Relaxed structures from a DFT study of Al(CH3)Cp adsorbed on Al/Ni-terminated NiAl(110)

They can include metastable forms and reference structures, such as a clean host or a free molecule. Learned potentials proposed many of the starting structures, and made any amorphous part.

A slab (Al33C6H8Ni32), relaxed in rev-vdW-DF2 with the first 32 atoms held:
79
Lattice="9.9787 0 0 -3.3262 9.408 0 0 0 22.5" pbc="T T F"
Ni 0 0 6
Al 2.495 0 6
Ni 4.989 0 6
Al 7.484 0 6
Al -0.832 2.352 6
Ni 1.663 2.352 6
Al 4.158 2.352 6
Ni 6.652 2.352 6
Ni -1.663 4.704 6
Al 0.832 4.704 6
Ni 3.326 4.704 6
Al 5.821 4.704 6
Al -2.495 7.056 6
Ni 0 7.056 6
Al 2.495 7.056 6
Ni 4.989 7.056 6
Al 0.832 1.176 8.037
Ni 3.326 1.176 8.037
Al 5.821 1.176 8.037
Ni 8.316 1.176 8.037
Ni 0 3.528 8.037
Al 2.495 3.528 8.037
Ni 4.989 3.528 8.037
Al 7.484 3.528 8.037
Al -0.832 5.88 8.037
Ni 1.663 5.88 8.037
Al 4.158 5.88 8.037
Ni 6.653 5.88 8.037
Ni -1.663 8.232 8.037
Al 0.832 8.232 8.037
Ni 3.326 8.232 8.037
Al 5.821 8.232 8.037
Ni 1.665 2.342 10.034
Al -0.83 2.355 10.038
Ni 6.653 2.363 10.027
Al 0.844 4.692 10.048
Ni 3.335 4.704 10.031
Ni 8.302 4.713 10.036
Al -2.496 7.06 10.041
Ni -0.006 7.061 10.026
Al 2.499 7.06 10.044
Ni 1.645 9.407 10.03
Al 7.47 0.004 10.066
Al 4.158 2.35 10.065
Al 5.822 4.71 10.077
Ni 5.002 7.063 10.071
Al -0.84 9.402 10.081
Ni 6.649 9.393 10.057
Ni 3.332 1.173 11.997
Ni 8.326 1.218 11.958
Ni 0.006 3.496 11.968
Ni 4.991 3.521 11.992
Ni 1.7 5.882 11.96
Ni 6.696 5.941 12.04
Ni -1.711 8.165 12.048
Ni 3.301 8.204 11.983
Al 5.823 1.181 12.139
Al -0.76 5.833 12.076
Al 0.849 1.162 12.159
Al 2.501 3.524 12.165
Al 7.48 3.549 12.172
Al 4.188 5.859 12.174
Al 0.805 8.226 12.154
Al 5.777 8.275 12.204
Al 7.545 6.852 14.13
H 3.212 8.219 14.478
H 8.702 0.368 14.797
H -0.001 6.029 14.827
C 4.181 7.896 14.864
C 5.317 8.708 15.003
C -1.005 6.061 15.279
C 4.487 6.596 15.34
H 3.808 5.744 15.354
H -1.27 5.022 15.54
C 6.36 7.916 15.588
C 5.806 6.598 15.813
H -2.764 8.335 16.125
H -0.922 6.633 16.22
H 6.303 5.778 16.329

A slab (Al33C6H8Ni32), relaxed in rev-vdW-DF2 with the first 32 atoms held:
79
Lattice="9.9787 0 0 -3.3262 9.408 0 0 0 22.5" pbc="T T F"
Ni 0 0 6
Al 2.495 0 6
Ni 4.989 0 6
Al 7.484 0 6
Al -0.832 2.352 6
Ni 1.663 2.352 6
Al 4.158 2.352 6
Ni 6.652 2.352 6
Ni -1.663 4.704 6
Al 0.832 4.704 6
Ni 3.326 4.704 6
Al 5.821 4.704 6
Al -2.495 7.056 6
Ni 0 7.056 6
Al 2.495 7.056 6
Ni 4.989 7.056 6
Al 0.832 1.176 8.037
Ni 3.326 1.176 8.037
Al 5.821 1.176 8.037
Ni 8.316 1.176 8.037
Ni 0 3.528 8.037
Al 2.495 3.528 8.037
Ni 4.989 3.528 8.037
Al 7.484 3.528 8.037
Al -0.832 5.88 8.037
Ni 1.663 5.88 8.037
Al 4.158 5.88 8.037
Ni 6.653 5.88 8.037
Ni -1.663 8.232 8.037
Al 0.832 8.232 8.037
Ni 3.326 8.232 8.037
Al 5.821 8.232 8.037
Ni 4.987 0.005 10.033
Al -0.824 2.34 10.044
Ni 6.637 2.364 10.037
Al 0.834 4.709 10.049
Al 5.82 4.712 10.037
Ni 8.303 4.71 10.027
Ni -0.012 7.064 10.022
Al 2.486 7.065 10.048
Ni 4.986 7.052 10.03
Ni 6.647 9.396 10.033
Al 2.489 0.001 10.062
Al 7.48 0.003 10.051
Ni 1.676 2.366 10.057
Al 4.157 2.355 10.078
Ni 3.335 4.699 10.071
Al 7.477 7.052 10.078
Ni 8.327 1.145 11.975
Ni 3.322 1.169 11.989
Ni 0.029 3.52 11.952
Ni 5.056 3.564 12.023
Ni 6.615 5.828 12.033
Ni 1.66 5.886 11.958
Ni -1.661 8.225 11.993
Ni 3.32 8.25 11.975
Al 0.833 1.159 12.148
Al 7.552 3.481 12.091
Al -0.832 5.875 12.141
Al 4.13 5.916 12.138
Al 5.824 1.187 12.169
Al 0.827 8.233 12.159
Al 5.823 8.211 12.171
Al 2.537 3.535 12.284
Al 5.688 4.469 14.144
H 1.169 3.584 14.579
C 2.205 3.788 14.85
H 2.246 6.024 14.884
H 8.041 3.927 15.137
C 2.751 5.076 15.066
H 3.035 1.743 15.225
H 7.726 5.668 15.197
C 3.159 2.824 15.271
C 7.261 4.68 15.345
C 4.052 4.925 15.6
C 4.296 3.497 15.738
H 4.618 5.718 16.093
H 5.135 3.037 16.259
H 6.983 4.589 16.409

A slab (Al33C6H8Ni32), relaxed in rev-vdW-DF2 with the first 32 atoms held:
79
Lattice="9.9787 0 0 -3.3262 9.408 0 0 0 22.5" pbc="T T F"
Ni 0 0 6
Al 2.495 0 6
Ni 4.989 0 6
Al 7.484 0 6
Al -0.832 2.352 6
Ni 1.663 2.352 6
Al 4.158 2.352 6
Ni 6.652 2.352 6
Ni -1.663 4.704 6
Al 0.832 4.704 6
Ni 3.326 4.704 6
Al 5.821 4.704 6
Al -2.495 7.056 6
Ni 0 7.056 6
Al 2.495 7.056 6
Ni 4.989 7.056 6
Al 0.832 1.176 8.037
Ni 3.326 1.176 8.037
Al 5.821 1.176 8.037
Ni 8.316 1.176 8.037
Ni 0 3.528 8.037
Al 2.495 3.528 8.037
Ni 4.989 3.528 8.037
Al 7.484 3.528 8.037
Al -0.832 5.88 8.037
Ni 1.663 5.88 8.037
Al 4.158 5.88 8.037
Ni 6.653 5.88 8.037
Ni -1.663 8.232 8.037
Al 0.832 8.232 8.037
Ni 3.326 8.232 8.037
Al 5.821 8.232 8.037
Ni 0.01 0.01 10.031
Ni 4.98 0.009 10.027
Al 4.15 2.35 10.037
Ni 1.665 2.357 10.03
Ni 6.636 2.362 10.037
Al 0.82 4.71 10.049
Ni 8.31 4.705 10.033
Ni -0.01 7.064 10.022
Al 2.491 7.052 10.049
Al 4.172 9.405 10.044
Al 2.497 0.008 10.077
Al 9.143 2.355 10.051
Ni 3.334 4.698 10.071
Al 5.818 4.703 10.078
Ni 4.981 7.038 10.059
Al -2.497 7.061 10.062
Ni 3.362 1.227 12.031
Ni 8.348 1.175 11.975
Ni -0.018 3.529 11.976
Ni 4.978 3.451 12.023
Ni 1.659 5.882 11.959
Ni 6.66 5.887 11.988
Ni -1.654 8.233 11.993
Ni 3.344 8.208 11.952
Al 5.888 1.128 12.094
Al 2.451 3.543 12.135
Al 0.838 8.234 12.143
Al 5.839 8.238 12.144
Al 0.852 1.181 12.171
Al 7.475 3.521 12.168
Al -0.832 5.885 12.16
Al 4.168 5.837 12.291
Al 4.331 2.568 14.146
H 3.803 7.141 14.576
C 3.921 6.09 14.843
H 1.801 5.379 14.87
C 2.856 5.184 15.058
H 3.794 0.262 15.187
H 5.548 0.49 15.152
H 6.119 5.918 15.23
C 4.592 1.004 15.348
C 5.126 5.474 15.273
C 3.389 3.99 15.597
C 4.824 4.189 15.743
H 2.801 3.211 16.088
H 5.512 3.528 16.268
H 4.58 1.294 16.413

A slab (Al33C6H8Ni32), relaxed in rev-vdW-DF2 with the first 32 atoms held:
79
Lattice="9.9787 0 0 -3.3262 9.408 0 0 0 22.5" pbc="T T F"
Ni 0 0 6
Al 2.495 0 6
Ni 4.989 0 6
Al 7.484 0 6
Al -0.832 2.352 6
Ni 1.663 2.352 6
Al 4.158 2.352 6
Ni 6.652 2.352 6
Ni -1.663 4.704 6
Al 0.832 4.704 6
Ni 3.326 4.704 6
Al 5.821 4.704 6
Al -2.495 7.056 6
Ni 0 7.056 6
Al 2.495 7.056 6
Ni 4.989 7.056 6
Al 0.832 1.176 8.037
Ni 3.326 1.176 8.037
Al 5.821 1.176 8.037
Ni 8.316 1.176 8.037
Ni 0 3.528 8.037
Al 2.495 3.528 8.037
Ni 4.989 3.528 8.037
Al 7.484 3.528 8.037
Al -0.832 5.88 8.037
Ni 1.663 5.88 8.037
Al 4.158 5.88 8.037
Ni 6.653 5.88 8.037
Ni -1.663 8.232 8.037
Al 0.832 8.232 8.037
Ni 3.326 8.232 8.037
Al 5.821 8.232 8.037
Ni 4.97 -0.001 10.031
Ni 1.664 2.343 10.035
Al -0.83 2.356 10.038
Ni 6.652 2.363 10.027
Al 0.843 4.692 10.047
Ni 3.334 4.704 10.032
Ni 8.3 4.714 10.036
Al -2.497 7.061 10.04
Ni -0.008 7.062 10.025
Al 2.498 7.06 10.046
Al 7.468 0.003 10.067
Al 4.157 2.35 10.064
Al 5.821 4.709 10.076
Ni 5 7.062 10.072
Al -0.842 9.403 10.081
Ni 6.648 9.395 10.055
Ni 3.331 1.173 11.997
Ni 8.325 1.22 11.958
Ni 0.006 3.498 11.97
Ni 4.99 3.521 11.992
Ni 1.696 5.88 11.96
Ni 6.693 5.939 12.036
Ni -1.714 8.165 12.05
Ni 3.301 8.203 11.988
Al 5.822 1.182 12.138
Al -0.763 5.834 12.078
Al 0.847 1.161 12.162
Al 2.5 3.524 12.166
Al 7.479 3.549 12.172
Al 4.188 5.857 12.177
Al 0.802 8.226 12.15
Al 5.776 8.277 12.197
Al 7.52 6.857 14.127
H 3.136 8.18 14.459
H 8.616 0.337 14.798
C 4.107 7.857 14.84
H -0.024 6.128 14.888
C 5.238 8.674 14.991
H 3.744 5.699 15.311
C -1.043 6.087 15.304
C 4.419 6.553 15.304
H -1.262 5.024 15.507
C 6.282 7.883 15.573
C 5.736 6.559 15.783
H -2.851 8.304 16.124
H 6.237 5.736 16.29
H -1.026 6.616 16.272

A slab (Al33C6H8Ni32), relaxed in rev-vdW-DF2 with the first 32 atoms held:
79
Lattice="9.9787 0 0 -3.3262 9.408 0 0 0 22.5" pbc="T T F"
Ni 0 0 6
Al 2.495 0 6
Ni 4.989 0 6
Al 7.484 0 6
Al -0.832 2.352 6
Ni 1.663 2.352 6
Al 4.158 2.352 6
Ni 6.652 2.352 6
Ni -1.663 4.704 6
Al 0.832 4.704 6
Ni 3.326 4.704 6
Al 5.821 4.704 6
Al -2.495 7.056 6
Ni 0 7.056 6
Al 2.495 7.056 6
Ni 4.989 7.056 6
Al 0.832 1.176 8.037
Ni 3.326 1.176 8.037
Al 5.821 1.176 8.037
Ni 8.316 1.176 8.037
Ni 0 3.528 8.037
Al 2.495 3.528 8.037
Ni 4.989 3.528 8.037
Al 7.484 3.528 8.037
Al -0.832 5.88 8.037
Ni 1.663 5.88 8.037
Al 4.158 5.88 8.037
Ni 6.653 5.88 8.037
Ni -1.663 8.232 8.037
Al 0.832 8.232 8.037
Ni 3.326 8.232 8.037
Al 5.821 8.232 8.037
Ni 1.665 2.342 10.034
Al -0.829 2.356 10.038
Ni 6.654 2.363 10.027
Al 0.844 4.692 10.047
Ni 3.335 4.705 10.034
Ni 8.302 4.713 10.037
Al -2.497 7.061 10.039
Ni -0.008 7.062 10.024
Al 2.5 7.061 10.049
Ni 1.646 9.407 10.033
Al 7.469 0.003 10.068
Al 4.158 2.35 10.064
Al 5.822 4.709 10.076
Ni 5.001 7.061 10.075
Al -0.84 9.403 10.079
Ni 6.649 9.396 10.053
Ni 3.333 1.171 11.997
Ni 8.326 1.221 11.958
Ni 0.008 3.497 11.968
Ni 4.991 3.52 11.991
Ni 1.697 5.877 11.96
Ni 6.696 5.938 12.037
Ni -1.71 8.167 12.045
Ni 3.305 8.204 11.994
Al 5.823 1.184 12.136
Al -0.761 5.834 12.078
Al 0.804 8.223 12.15
Al 0.848 1.16 12.162
Al 2.502 3.521 12.165
Al 7.481 3.55 12.176
Al 4.19 5.857 12.181
Al 5.78 8.279 12.192
Al 7.526 6.875 14.117
H 3.141 8.274 14.43
H -0.273 5.534 14.846
C 4.086 7.885 14.813
H 8.694 0.297 14.862
C 5.253 8.633 15.017
H 3.591 5.736 15.21
C 4.317 6.548 15.24
C -0.98 6.244 15.303
H -0.39 7.118 15.631
C 6.243 7.763 15.591
C 5.618 6.466 15.742
H 6.071 5.591 16.207
H -1.395 5.762 16.205
H 7.074 8.121 16.206
